Relaxed surfaces of Bi2Ta6O19 (P63/mcm)

Miller indices refer to the conventional cell with roughly a = 6.3 Å, c = 20.6 Å. A slab's termination, or an adsorbate's site, needn't be the most stable one. Unless it was free, the lattice is the bulk crystal's, which may come from another functional.

A (10-10) slab with C added as an adsorbate (8 Bi, 1 C, 76 O and 24 Ta atoms), relaxed in RPBE with the first 74 atoms held:
109
Lattice="6.3823 0 0 0 20.68 0 0 0 24.8595" pbc="T T F"
O 1.775 1.561 5.894
O 2.08 5.17 5.851
O 1.775 8.779 5.894
O 4.607 11.901 5.894
O 4.303 15.51 5.851
O 4.607 19.119 5.894
Bi 0 0 6.569
Ta 1.96 3.313 6.569
O 6.347 3.361 6.557
Ta 1.96 7.027 6.569
O 6.347 6.979 6.557
Bi 0 10.34 6.569
O 0.035 13.701 6.557
Ta 4.422 13.653 6.569
O 0.035 17.319 6.557
Ta 4.422 17.367 6.569
O 3.847 3.185 7.098
O 3.847 7.155 7.098
O 2.536 13.525 7.098
O 2.536 17.495 7.098
O 5.737 1.21 8.258
Ta 5.375 3.265 8.285
Ta 5.375 7.075 8.285
O 5.737 9.13 8.258
O 0.646 11.55 8.258
Ta 1.008 13.605 8.285
Ta 1.008 17.415 8.285
O 0.646 19.47 8.258
O 1.628 3.252 8.443
O 1.628 7.088 8.443
O 4.755 13.592 8.443
O 4.755 17.428 8.443
O 5.596 5.17 8.451
O 0.787 15.51 8.451
O 3.952 3.208 9.735
O 3.952 7.132 9.735
O 2.43 13.548 9.735
O 2.43 17.472 9.735
Bi 0 0 10.259
O 0 3.13 10.259
O 0 7.21 10.259
Bi 0 10.34 10.259
O 0 13.47 10.259
O 0 17.55 10.259
Ta 2.069 3.258 10.36
Ta 2.069 7.082 10.36
Ta 4.314 13.598 10.36
Ta 4.314 17.422 10.36
O 1.912 1.219 10.632
O 1.937 5.17 10.588
O 1.912 9.121 10.632
O 4.471 11.559 10.632
O 4.445 15.51 10.588
O 4.471 19.461 10.632
O 5.103 1.219 11.727
O 5.103 9.121 11.727
O 1.279 11.559 11.727
O 1.279 19.461 11.727
O 5.128 5.17 11.772
O 1.254 15.51 11.772
Ta 5.26 3.258 11.999
Ta 5.26 7.082 11.999
Ta 1.123 13.598 11.999
Ta 1.123 17.422 11.999
Bi 3.191 0 12.101
O 3.191 3.13 12.101
O 3.191 7.21 12.101
Bi 3.191 10.34 12.101
O 3.191 13.47 12.101
O 3.191 17.55 12.101
O 0.761 3.208 12.625
O 0.761 7.132 12.625
O 5.621 13.548 12.625
O 5.621 17.472 12.625
Ta 2.305 3.132 13.835
O 4.748 7.017 13.923
O 2.503 9.176 13.85
O 1.488 13.434 13.914
O 2.407 1.266 13.982
O 2.427 5.193 14.035
Ta 2.224 7.061 14.002
O 3.897 11.476 14.015
O 3.859 15.502 13.973
O 1.629 17.305 13.952
Ta 4.116 17.348 13.951
O 3.714 19.414 14.017
O 4.737 3.339 14.062
Ta 4.148 13.526 14.065
O 0.642 7.163 15.24
O 5.654 13.653 15.225
O 5.674 17.431 15.218
Ta 5.201 7.289 15.729
Bi 3.246 10.035 15.723
O 2.626 3.272 15.818
O 3.123 7.604 15.761
O 3.135 13.549 15.751
Ta 1.074 17.319 15.769
Ta 4.474 3.745 15.949
Ta 1.153 13.695 15.86
O 3.223 17.661 15.888
Bi 3.134 19.811 16.069
O 5.186 9.149 16.195
O 1.147 19.102 16.538
O 4.96 5.53 16.575
O 1.12 15.583 16.574
O 5.266 2.513 16.915
O 1.045 12.257 16.91
C 5.114 20.295 18.954
O 5.867 20.611 19.746

A (10-10) slab with C added as an adsorbate (8 Bi, 1 C, 76 O and 24 Ta atoms), relaxed in RPBE with the first 74 atoms held:
109
Lattice="6.3823 0 0 0 20.68 0 0 0 24.8595" pbc="T T F"
O 1.775 1.561 5.894
O 2.08 5.17 5.851
O 1.775 8.779 5.894
O 4.607 11.901 5.894
O 4.303 15.51 5.851
O 4.607 19.119 5.894
Bi 0 0 6.569
Ta 1.96 3.313 6.569
O 6.347 3.361 6.557
Ta 1.96 7.027 6.569
O 6.347 6.979 6.557
Bi 0 10.34 6.569
O 0.035 13.701 6.557
Ta 4.422 13.653 6.569
O 0.035 17.319 6.557
Ta 4.422 17.367 6.569
O 3.847 3.185 7.098
O 3.847 7.155 7.098
O 2.536 13.525 7.098
O 2.536 17.495 7.098
O 5.737 1.21 8.258
Ta 5.375 3.265 8.285
Ta 5.375 7.075 8.285
O 5.737 9.13 8.258
O 0.646 11.55 8.258
Ta 1.008 13.605 8.285
Ta 1.008 17.415 8.285
O 0.646 19.47 8.258
O 1.628 3.252 8.443
O 1.628 7.088 8.443
O 4.755 13.592 8.443
O 4.755 17.428 8.443
O 5.596 5.17 8.451
O 0.787 15.51 8.451
O 3.952 3.208 9.735
O 3.952 7.132 9.735
O 2.43 13.548 9.735
O 2.43 17.472 9.735
Bi 0 0 10.259
O 0 3.13 10.259
O 0 7.21 10.259
Bi 0 10.34 10.259
O 0 13.47 10.259
O 0 17.55 10.259
Ta 2.069 3.258 10.36
Ta 2.069 7.082 10.36
Ta 4.314 13.598 10.36
Ta 4.314 17.422 10.36
O 1.912 1.219 10.632
O 1.937 5.17 10.588
O 1.912 9.121 10.632
O 4.471 11.559 10.632
O 4.445 15.51 10.588
O 4.471 19.461 10.632
O 5.103 1.219 11.727
O 5.103 9.121 11.727
O 1.279 11.559 11.727
O 1.279 19.461 11.727
O 5.128 5.17 11.772
O 1.254 15.51 11.772
Ta 5.26 3.258 11.999
Ta 5.26 7.082 11.999
Ta 1.123 13.598 11.999
Ta 1.123 17.422 11.999
Bi 3.191 0 12.101
O 3.191 3.13 12.101
O 3.191 7.21 12.101
Bi 3.191 10.34 12.101
O 3.191 13.47 12.101
O 3.191 17.55 12.101
O 0.761 3.208 12.625
O 0.761 7.132 12.625
O 5.621 13.548 12.625
O 5.621 17.472 12.625
Ta 2.231 3.193 13.896
O 4.773 7.018 13.919
O 2.578 9.148 13.899
O 1.474 13.462 13.919
O 1.625 17.332 13.944
Ta 2.262 7.056 14.022
O 3.919 11.497 14.041
O 3.849 15.53 13.988
Ta 4.12 17.38 13.969
O 3.734 19.451 13.977
O 4.731 3.368 14.068
Ta 4.148 13.561 14.069
O 2.585 1.375 14.225
O 2.534 5.172 14.156
O 0.69 7.22 15.207
O 5.649 13.731 15.221
O 5.681 17.486 15.217
O 0.994 3.307 15.44
Ta 5.228 7.286 15.723
Bi 3.326 10.081 15.723
O 3.119 13.557 15.748
Ta 5.548 3.708 15.791
O 3.195 7.528 15.794
Ta 1.097 17.426 15.759
Ta 1.146 13.797 15.876
O 3.214 17.771 15.862
Bi 3.127 19.991 15.98
O 5.238 9.161 16.176
O 1.144 19.259 16.422
O 5.244 5.489 16.524
O 1.145 15.682 16.567
O 4.869 2.501 16.873
O 0.985 12.431 17.004
O 5.105 20.366 19.23
C 6.082 0.148 19.594

A (10-10) slab with H added as an adsorbate (8 Bi, 1 H, 76 O and 24 Ta atoms), relaxed in RPBE with the first 74 atoms held:
109
Lattice="6.3823 0 0 0 20.68 0 0 0 24.8595" pbc="T T F"
O 1.775 1.561 5.894
O 2.08 5.17 5.851
O 1.775 8.779 5.894
O 4.607 11.901 5.894
O 4.303 15.51 5.851
O 4.607 19.119 5.894
Bi 0 0 6.569
Ta 1.96 3.313 6.569
O 6.347 3.361 6.557
Ta 1.96 7.027 6.569
O 6.347 6.979 6.557
Bi 0 10.34 6.569
O 0.035 13.701 6.557
Ta 4.422 13.653 6.569
O 0.035 17.319 6.557
Ta 4.422 17.367 6.569
O 3.847 3.185 7.098
O 3.847 7.155 7.098
O 2.536 13.525 7.098
O 2.536 17.495 7.098
O 5.737 1.21 8.258
Ta 5.375 3.265 8.285
Ta 5.375 7.075 8.285
O 5.737 9.13 8.258
O 0.646 11.55 8.258
Ta 1.008 13.605 8.285
Ta 1.008 17.415 8.285
O 0.646 19.47 8.258
O 1.628 3.252 8.443
O 1.628 7.088 8.443
O 4.755 13.592 8.443
O 4.755 17.428 8.443
O 5.596 5.17 8.451
O 0.787 15.51 8.451
O 3.952 3.208 9.735
O 3.952 7.132 9.735
O 2.43 13.548 9.735
O 2.43 17.472 9.735
Bi 0 0 10.259
O 0 3.13 10.259
O 0 7.21 10.259
Bi 0 10.34 10.259
O 0 13.47 10.259
O 0 17.55 10.259
Ta 2.069 3.258 10.36
Ta 2.069 7.082 10.36
Ta 4.314 13.598 10.36
Ta 4.314 17.422 10.36
O 1.912 1.219 10.632
O 1.937 5.17 10.588
O 1.912 9.121 10.632
O 4.471 11.559 10.632
O 4.445 15.51 10.588
O 4.471 19.461 10.632
O 5.103 1.219 11.727
O 5.103 9.121 11.727
O 1.279 11.559 11.727
O 1.279 19.461 11.727
O 5.128 5.17 11.772
O 1.254 15.51 11.772
Ta 5.26 3.258 11.999
Ta 5.26 7.082 11.999
Ta 1.123 13.598 11.999
Ta 1.123 17.422 11.999
Bi 3.191 0 12.101
O 3.191 3.13 12.101
O 3.191 7.21 12.101
Bi 3.191 10.34 12.101
O 3.191 13.47 12.101
O 3.191 17.55 12.101
O 0.761 3.208 12.625
O 0.761 7.132 12.625
O 5.621 13.548 12.625
O 5.621 17.472 12.625
O 4.782 6.99 13.926
O 2.584 9.151 13.864
O 1.378 13.484 13.93
O 1.617 17.315 13.933
O 3.785 19.484 13.874
O 2.471 1.198 14.036
Ta 2.291 3.183 13.972
O 4.718 3.167 13.976
O 2.535 5.196 13.997
Ta 2.263 7.039 13.977
O 3.93 11.49 14.006
O 3.895 15.519 13.987
Ta 4.118 17.364 13.968
Ta 4.186 13.515 14.068
O 0.769 3.416 15.199
O 0.707 7.164 15.217
O 5.68 17.505 15.212
O 5.62 13.684 15.281
Ta 5.276 7.186 15.734
O 3.037 13.571 15.665
Ta 1.1 17.499 15.741
O 3.193 7.563 15.779
Bi 3.355 9.901 15.768
O 3.204 17.883 15.79
Bi 3.058 20.165 15.81
O 3.206 3.296 15.879
Ta 5.353 3.565 15.854
Ta 1.107 13.87 15.939
O 5.28 9.056 16.262
O 1.119 19.361 16.303
H 2.623 3.448 16.638
O 5.234 5.426 16.556
O 1.15 15.756 16.577
O 5.437 2.304 17.088
O 0.978 12.641 17.202

A (10-10) slab (8 Bi, 76 O and 24 Ta atoms), relaxed in r2SCAN with the first 38 atoms held:
108
Lattice="6.2741 0 0 0 20.3602 0 0 0 24.4513" pbc="T T F"
O 1.878 1.183 10.702
O 1.879 5.09 10.704
O 1.878 8.998 10.702
O 4.396 11.363 10.702
O 4.395 15.27 10.704
O 4.396 19.178 10.702
Ta 2.021 3.204 10.95
Ta 2.021 6.976 10.95
Ta 4.253 13.384 10.95
Ta 4.253 17.156 10.95
Bi 0 0 11.072
O 0 3.048 11.072
O 0 7.132 11.072
Bi 0 10.18 11.072
O 0 13.228 11.072
O 0 17.312 11.072
O 3.897 3.165 11.568
O 3.897 7.015 11.568
O 2.377 13.345 11.568
O 2.377 17.195 11.568
O 5.656 1.183 12.884
O 1.618 3.165 12.884
Ta 5.369 3.204 12.884
O 5.653 5.09 12.884
O 1.618 7.015 12.884
Ta 5.369 6.976 12.884
O 5.656 8.998 12.884
O 0.618 11.363 12.884
O 4.656 13.345 12.884
Ta 0.905 13.384 12.884
O 0.621 15.27 12.884
Ta 0.905 17.156 12.884
O 4.656 17.195 12.884
O 0.618 19.178 12.884
O 3.897 3.165 14.199
O 3.897 7.015 14.199
O 2.377 13.345 14.199
O 2.377 17.195 14.199
O 2.211 1.89 6.576
O 2.211 8.29 6.576
O 4.063 12.07 6.576
O 4.063 18.47 6.576
O 2.213 5.09 6.75
O 4.061 15.27 6.75
Ta 2.539 3.329 7.487
O 4.539 3.351 7.471
O 4.539 6.83 7.471
Ta 2.539 6.851 7.487
O 1.735 13.531 7.471
Ta 3.735 13.509 7.487
O 1.735 17.01 7.471
Ta 3.735 17.031 7.487
O 0.816 3.295 8.666
O 0.816 6.885 8.666
O 5.458 13.475 8.666
O 5.458 17.065 8.666
Ta 5.271 3.237 9.217
Ta 5.271 6.943 9.217
Ta 1.003 13.418 9.217
Ta 1.003 17.123 9.217
Bi 3.137 0 9.273
O 3.16 2.813 9.323
O 3.16 7.367 9.323
Bi 3.137 10.18 9.273
O 3.114 12.993 9.323
O 3.114 17.547 9.323
O 5 5.09 9.627
O 1.274 15.27 9.627
O 5.143 1.165 9.652
O 5.143 9.015 9.652
O 1.131 11.345 9.652
O 1.131 19.195 9.652
Bi 0 0 14.631
Bi 0 10.18 14.631
O 1.859 1.107 14.806
O 0.04 3.138 14.829
Ta 2.052 3.204 14.815
O 0.04 7.042 14.829
Ta 2.052 6.976 14.815
O 1.859 9.074 14.806
O 4.415 11.287 14.806
O 6.234 13.318 14.829
Ta 4.222 13.384 14.815
Ta 4.222 17.156 14.815
O 6.234 17.222 14.829
O 4.415 19.254 14.806
O 1.98 5.09 15.125
O 4.294 15.27 15.125
O 5.084 1.107 15.898
O 5.084 9.073 15.898
O 1.19 11.287 15.898
O 1.19 19.253 15.898
O 4.792 5.09 16.248
O 1.482 15.27 16.248
Bi 3.137 0 16.277
Ta 4.916 3.189 16.329
Ta 4.916 6.991 16.329
Bi 3.137 10.18 16.277
Ta 1.358 13.369 16.329
Ta 1.358 17.171 16.329
O 2.981 2.742 16.492
O 2.981 7.438 16.492
O 3.294 12.922 16.492
O 3.294 17.618 16.492
O 5.754 2.939 17.827
O 5.754 7.241 17.827
O 0.52 13.119 17.827
O 0.52 17.421 17.827

A (0001) slab (4 Bi, 38 O and 12 Ta atoms), relaxed in r2SCAN with the first 30 atoms held:
54
Lattice="6.2741 0 0 -3.137 5.4335 0 0 0 35.2602" pbc="T T F"
O 2.516 0 12.54
O -1.258 2.179 12.54
O 1.879 3.254 12.54
Ta 2.232 0 14.426
Ta -1.116 1.933 14.426
Ta 2.021 3.5 14.426
O 4.755 0 14.465
O 0.76 1.316 14.465
O -2.377 4.118 14.465
O 3.137 1.811 14.582
O 0 3.622 14.582
O 2.519 0 16.448
O -1.259 2.181 16.448
O 1.878 3.252 16.448
Bi 3.137 1.811 17.63
Bi 0 3.622 17.63
O 3.755 0 18.813
O 1.259 2.181 18.813
O -1.878 3.252 18.813
O 3.137 1.811 20.678
O 0 3.622 20.678
O 1.519 0 20.795
Ta 4.042 0 20.834
O -0.76 1.316 20.795
Ta 1.116 1.933 20.834
Ta -2.021 3.5 20.834
O 2.377 4.118 20.795
O 3.758 0 22.72
O 1.258 2.179 22.72
O -1.879 3.254 22.72
Bi 3.137 1.811 7.617
O 2.514 0.179 8.696
O 4.862 2.088 8.696
O 2.035 3.166 8.696
O 0 3.622 10.508
O 0.748 1.31 10.617
Ta -1.112 1.944 10.593
Ta 2.009 3.498 10.593
O -2.377 4.131 10.617
Ta -0.897 5.424 10.593
O 1.629 5.426 10.617
O 3.137 1.811 10.725
O 0 3.622 24.535
O 1.508 0.007 24.643
O 5.514 1.302 24.643
O 2.389 4.124 24.643
Ta 4.034 0.009 24.667
Ta 1.128 1.935 24.667
Ta 4.249 3.489 24.667
O 3.137 1.811 24.752
O 1.102 2.267 26.564
O -1.725 3.346 26.564
O 0.623 5.254 26.564
Bi 0 3.622 27.644

A (11-21) slab (16 Bi, 152 O and 48 Ta atoms), relaxed in r2SCAN with the first 82 atoms held:
216
Lattice="10.867 0 0 5.4335 20.6004 0 0 0 27.3504" pbc="T T F"
O 10.867 0.785 11.401
Ta 10.867 2.827 11.425
O 5.433 6.687 11.399
O 8.686 11.038 11.706
O 13.048 11.038 11.706
Ta 5.433 13.09 11.664
O 5.433 14.998 11.67
Ta 3.5 6.587 11.791
Ta 7.367 6.587 11.791
Bi 7.245 20.123 11.832
Bi 14.489 20.123 11.832
Ta 8.934 13.058 11.873
Ta 12.8 13.058 11.873
O 10.867 4.648 11.993
Ta 10.867 6.555 12
O 3.252 8.607 11.957
O 7.615 8.607 11.957
Ta 5.433 16.819 12.238
O 1.811 2.535 12.296
O 9.056 2.535 12.296
O 10.867 12.958 12.265
O 8.688 14.9 12.3
O 13.046 14.9 12.3
O 5.433 18.86 12.263
Ta 8.934 16.786 12.447
Ta 12.8 16.786 12.447
O 10.867 8.509 12.591
O 1.811 6.571 12.918
O 9.056 6.571 12.918
O 10.867 16.764 12.851
O 8.686 18.762 12.896
O 13.048 18.762 12.896
O 4.118 2.534 13.065
O 6.749 2.534 13.065
O 4.118 12.827 13.113
O 6.749 12.827 13.113
Bi 9.056 9.584 13.382
Bi 12.678 9.584 13.382
O 4.118 6.34 13.651
O 6.749 6.34 13.651
O 6.749 16.633 13.7
O 14.985 16.633 13.7
O 9.056 12.596 13.846
O 12.678 12.596 13.846
O 2.181 0.405 13.868
O 8.686 0.405 13.868
O 10.867 2.404 13.913
O 10.867 10.658 14.173
Ta 1.933 2.381 14.317
Ta 8.934 2.381 14.317
O 5.433 0.308 14.501
Ta 5.433 2.349 14.526
O 2.179 4.267 14.464
O 8.688 4.267 14.464
O 10.867 6.209 14.499
O 9.056 16.633 14.468
O 12.678 16.633 14.468
O 3.252 10.561 14.807
O 7.615 10.561 14.807
Ta 10.867 12.612 14.764
O 10.867 14.52 14.771
Ta 1.933 6.109 14.892
Ta 8.934 6.109 14.892
Bi 9.056 19.645 14.932
Bi 12.678 19.645 14.932
Ta 3.5 12.58 14.973
Ta 7.367 12.58 14.973
O 5.433 4.17 15.094
Ta 5.433 6.077 15.1
O 2.181 8.129 15.058
O 8.686 8.129 15.058
Ta 10.867 16.341 15.339
O 3.622 2.057 15.396
O 7.245 2.057 15.396
O 5.433 12.48 15.366
O 7.613 14.423 15.401
O 14.121 14.423 15.401
O 10.867 18.382 15.363
Ta 7.367 16.309 15.547
Ta 14.367 16.309 15.547
O 5.433 8.031 15.691
O 5.433 16.286 15.952
O 2.414 2.508 7.036
O 8.473 2.332 7.192
O 6.765 18.003 7.183
O 5.414 7.65 7.316
O 9.785 12.761 7.314
O 12.517 13.525 7.628
O 8.861 13.867 7.58
O 10.864 3.835 7.745
O 8.609 5.531 7.761
O 2.265 5.572 7.803
O 5.521 1.625 8.015
Ta 1.843 3.7 8.171
Ta 9.037 3.658 8.195
O 5.409 5.071 8.183
O 10.889 7.308 8.192
O 12.579 17.841 8.247
O 9.159 18.043 8.325
O 5.193 13.629 8.44
O 8.467 8.843 8.468
O 7.336 11.753 8.474
Bi 7.263 0.009 8.649
Ta 10.795 13.809 8.599
O 10.779 15.682 8.556
Bi 8.949 20.352 8.648
Ta 9.045 7.13 8.719
O 3.324 11.545 8.746
Ta 7.072 13.595 8.713
O 7.34 15.542 8.712
Ta 5.438 3.287 8.795
Ta 12.69 7.168 8.777
O 13.222 8.953 8.829
Ta 14.033 13.451 8.798
Ta 7.014 17.462 8.8
Ta 5.429 6.92 8.874
O 13.999 15.425 9.009
O 5.08 17.413 9.189
Ta 10.774 17.502 9.191
O 3.579 3.391 9.285
O 7.277 3.497 9.306
Ta 14.045 17.266 9.41
O 10.897 19.613 9.368
O 5.371 8.967 9.648
O 3.639 6.838 9.707
O 7.232 6.861 9.696
O 7.395 19.31 9.748
O 14.06 19.308 9.836
Bi 7.278 10.128 9.935
O 1.31 3.019 9.987
O 9.552 3.037 9.993
O 12.222 13.351 9.991
O 9.628 13.321 10.066
Bi 3.647 10.067 10.176
O 9.586 6.809 10.521
O 12.181 6.754 10.535
O 3.28 0.938 10.621
O 7.559 1.036 10.553
O 7.16 13.287 10.617
O 12.254 17.15 10.6
O 3.629 13.247 10.726
O 9.68 17.183 10.717
O 5.428 2.913 10.772
O 5.383 11.269 10.895
Ta 3.417 2.832 11.234
Ta 7.439 2.875 11.254
O 7.16 17.083 11.307
O 14.507 17.092 11.34
O 3.228 4.738 11.481
O 7.688 4.751 11.488
O 3.631 6.064 16.034
O 1.244 2.053 16.091
O 7.176 6.03 16.05
O 14.121 18.234 16.115
O 9.454 2.119 16.204
O 9.63 12.39 16.226
O 12.22 12.399 16.23
O 7.659 18.19 16.199
Bi 7.259 9.076 16.443
O 9.691 5.81 16.628
Bi 3.682 9.235 16.559
O 12.28 5.767 16.765
O 9.551 16.15 16.778
O 12.135 16.185 16.813
O 5.469 2.036 16.857
O 7.321 12.1 16.882
O 12.957 20.528 16.938
O 3.614 11.927 17.037
O 8.855 20.52 16.973
O 5.625 10.068 17.35
Ta 3.631 1.808 17.37
Ta 7.608 1.921 17.366
O 16.23 20.394 17.506
O 7.241 15.832 17.577
O 14.465 15.855 17.585
Ta 10.982 1.747 17.653
O 8.832 9.867 17.721
O 3.243 3.689 17.781
O 7.444 3.741 17.944
Ta 3.194 5.571 17.897
O 5.131 5.646 18.048
Ta 12.701 12.03 18.029
O 7.408 7.635 18.102
Ta 8.871 12.054 18.083
Bi 14.553 19.133 18.085
O 10.8 3.676 18.232
Ta 10.796 5.53 18.163
O 5.429 13.772 18.163
Bi 7.29 18.965 18.223
O 3.274 7.61 18.252
Ta 5.588 11.888 18.344
Ta 5.437 15.692 18.324
O 5.451 17.819 18.252
Ta 7.036 5.582 18.444
O 12.943 10.127 18.378
O 1.819 1.493 18.488
O 9.086 1.503 18.527
O 10.98 7.772 18.503
O 10.807 11.823 18.525
Ta 9.058 15.755 18.548
Ta 12.691 15.639 18.606
O 8.773 13.833 18.737
O 12.997 13.693 18.889
O 4.873 1.286 19.094
O 6.166 1.283 19.105
O 9.202 6.023 19.138
O 10.839 15.619 19.137
O 1.719 5.726 19.201
O 7.334 11.6 19.229
Bi 9.03 8.278 19.303
O 8.5 17.344 19.29
Bi 12.729 8.353 19.545
O 4.418 11.45 19.586
O 13.237 16.969 19.617
O 5.558 15.747 20.061
O 6.778 5.604 20.15

A (10-11) slab (8 Bi, 76 O and 24 Ta atoms), relaxed in r2SCAN with the first 39 atoms held:
108
Lattice="6.2741 0 0 3.137 21.0727 0 0 0 25.307" pbc="T T F"
O 3.897 5.038 10.742
O 2.377 15.552 10.825
O 1.879 2.955 11.08
O 4.656 11.493 11.103
Ta 7.179 11.53 11.113
O 8.152 19.976 11.109
Bi 6.274 18.738 11.162
Ta 2.021 4.841 11.329
O 6.274 5.023 11.251
O 6.895 13.353 11.6
O 3.137 0.61 11.948
Ta 5.158 0.792 11.87
Bi 6.274 7.968 12.037
O 5.016 2.678 12.119
O 1.878 6.73 12.09
O 4.656 15.213 12.096
Ta 7.179 15.175 12.086
O 2.377 11.153 12.375
O 0.76 0.595 12.457
O 6.892 17.128 12.607
O 4.396 9.015 12.7
Ta 5.158 4.437 12.843
O 6.274 10.913 12.823
O 3.137 4.556 13.001
Ta 4.253 11.032 12.981
O 5.015 6.454 13.124
O 5.656 19.413 13.217
O 0.76 4.315 13.45
O 2.377 14.874 13.367
Ta 2.232 0.293 13.738
O 4.755 0.256 13.728
O 7.533 8.739 13.734
O 4.395 12.791 13.705
Bi 3.137 7.501 13.787
O 6.274 14.859 13.876
Ta 4.253 14.677 13.954
O 2.516 2.116 14.225
Ta 7.39 10.628 14.495
O 3.137 10.446 14.573
O 1.264 6.907 6.94
O 5.364 0.891 7.241
O 7.243 10.915 7.164
O 6.802 16.873 7.434
O 3.488 12.346 7.552
Ta 7.95 12.372 8.024
O 7.574 14.231 7.957
O 4.248 6.124 8.11
Ta 2.395 6.643 8.281
Bi 6.52 9.047 8.338
O 1.476 1.824 8.547
Ta 5.757 1.851 8.622
O 5.592 3.789 8.575
O 4.662 10.149 8.613
Ta 7.613 16.038 8.706
O 3.27 16.53 8.698
O 2.292 8.237 9.119
Ta 4.419 11.863 9.217
O 6.366 12.159 9.32
O 1.485 5.388 9.425
Ta 5.369 5.419 9.497
O 4.289 13.926 9.518
Bi 3.151 19.077 9.5
O 4.016 1.497 9.726
O 2.423 11.764 9.76
O 7.569 17.929 9.762
O 5.793 7.297 9.922
O 5.269 20.242 10.047
O 6.348 0.803 10.201
Ta 2.18 1.231 10.209
Ta 4.226 15.603 10.214
O 6.247 15.741 10.182
O 6.796 9.713 10.521
O 4.44 17.782 10.71
O 4.386 16.689 14.519
Bi 6.255 17.762 14.619
O 4.705 3.948 14.657
O 7.569 12.527 14.743
Ta 2.239 3.926 14.837
O 0.761 0.002 14.992
O 8.083 18.799 15.047
O 2.551 5.932 15.15
O 5.632 10.399 15.247
O 4.021 8.05 15.561
Ta 7.3 14.22 15.613
O 3.142 14.736 15.641
O 6.306 20.847 15.621
Ta 8.289 20.989 15.62
O 7.316 16.309 15.725
O 0.681 3.709 15.936
O 5.467 14.013 16.112
O 5.065 18.568 16.113
Bi 3.108 17.476 16.217
Ta 5.112 3.605 16.436
O 1.881 10.004 16.393
O 5.13 1.608 16.452
O 3.158 3.678 16.54
Ta 3.784 10.037 16.465
O 9.197 20.001 17.045
Ta 4.852 20.584 17.029
Bi 3.469 6.697 17.213
Ta 3.763 13.61 17.215
O 8.037 13.621 17.249
O 5.116 5.342 17.26
O 4.053 11.7 17.329
O 1.628 1.163 17.736
O 4.132 8.743 17.792
O 5.72 19.846 18.422
O 4.128 14.539 18.62
